Relaxed point defects in Se3Sr4As2Cd2 (P-3m1)

Each is one defect in a periodic cell, named by the atoms that it adds and removes. Nearby atoms may have rearranged, and its site needn't be the most stable one. Unless it was free, the lattice is the bulk crystal's, which may come from another functional.

One Se vacancy (As14Cd14Se20Sr28), relaxed in r2SCAN+rVV10:
76
Lattice="-8.8687 -7.6805 0 11.0859 -3.8403 0 0 0 18.1889" pbc="T T T"
Sr -2.218 -8.96 1.786
Sr 2.217 -8.961 1.788
Sr -4.435 -5.121 1.787
Sr 0.001 -5.121 1.787
Sr 4.435 -5.12 1.786
Sr 8.869 -5.12 1.787
Sr 2.217 -1.281 1.786
Se 0 -10.24 3.58
Se -6.652 -6.401 3.58
Se -2.216 -6.401 3.578
Se 2.218 -6.401 3.58
Se 6.65 -6.401 3.578
Se 0 -2.559 3.578
Se 4.434 -2.56 3.579
Sr -4.434 -7.68 5.376
Sr 0.001 -7.68 5.377
Sr 4.434 -7.681 5.377
Sr -2.217 -3.84 5.376
Sr 2.217 -3.84 5.376
Sr 6.651 -3.841 5.376
Sr 0 0 5.377
As -2.216 -8.961 7.236
As 2.217 -8.961 7.241
As -4.433 -5.121 7.236
As 0 -5.119 7.236
As 4.434 -5.121 7.236
As 8.868 -5.121 7.236
As 2.217 -1.279 7.236
Cd -0.001 -10.243 8.122
Cd -6.649 -6.4 8.122
Cd -2.215 -6.401 8.122
Cd 2.216 -6.399 8.122
Cd 6.65 -6.402 8.122
Cd -0.001 -2.559 8.122
Cd 4.434 -2.56 8.118
Cd -2.214 -8.961 10.064
Cd 2.217 -8.961 10.07
Cd -4.431 -5.124 10.066
Cd 0.002 -5.115 10.066
Cd 4.432 -5.123 10.064
Cd 8.864 -5.121 10.066
Cd 2.216 -1.277 10.064
As -2.211 -6.404 10.949
As 6.646 -6.405 10.949
As -0.001 -2.553 10.949
As 4.434 -2.56 10.941
As 0.002 -10.24 10.952
As -6.653 -6.399 10.952
As 2.216 -6.402 10.952
Sr 2.217 -11.514 12.805
Sr -4.434 -7.68 12.802
Sr 0.005 -7.684 12.805
Sr 4.429 -7.684 12.805
Sr -2.217 -3.84 12.801
Sr 2.217 -3.84 12.802
Sr 6.651 -3.841 12.802
Se -2.214 -8.96 14.595
Se -4.437 -5.12 14.595
Se 0.001 -5.123 14.595
Se 4.433 -5.123 14.595
Se 8.871 -5.118 14.595
Se 2.215 -1.278 14.595
Sr 0.003 -10.239 16.38
Sr -6.655 -6.399 16.38
Sr -2.218 -6.4 16.387
Sr 2.217 -6.404 16.38
Sr 6.652 -6.4 16.387
Sr 0 -2.561 16.387
Sr 4.434 -2.56 16.386
Se 2.217 -11.516 18.174
Se -4.442 -7.677 18.175
Se 0.004 -7.683 18.174
Se 4.43 -7.683 18.174
Se -2.217 -3.84 18.182
Se 2.218 -3.848 18.175
Se 6.658 -3.836 18.175
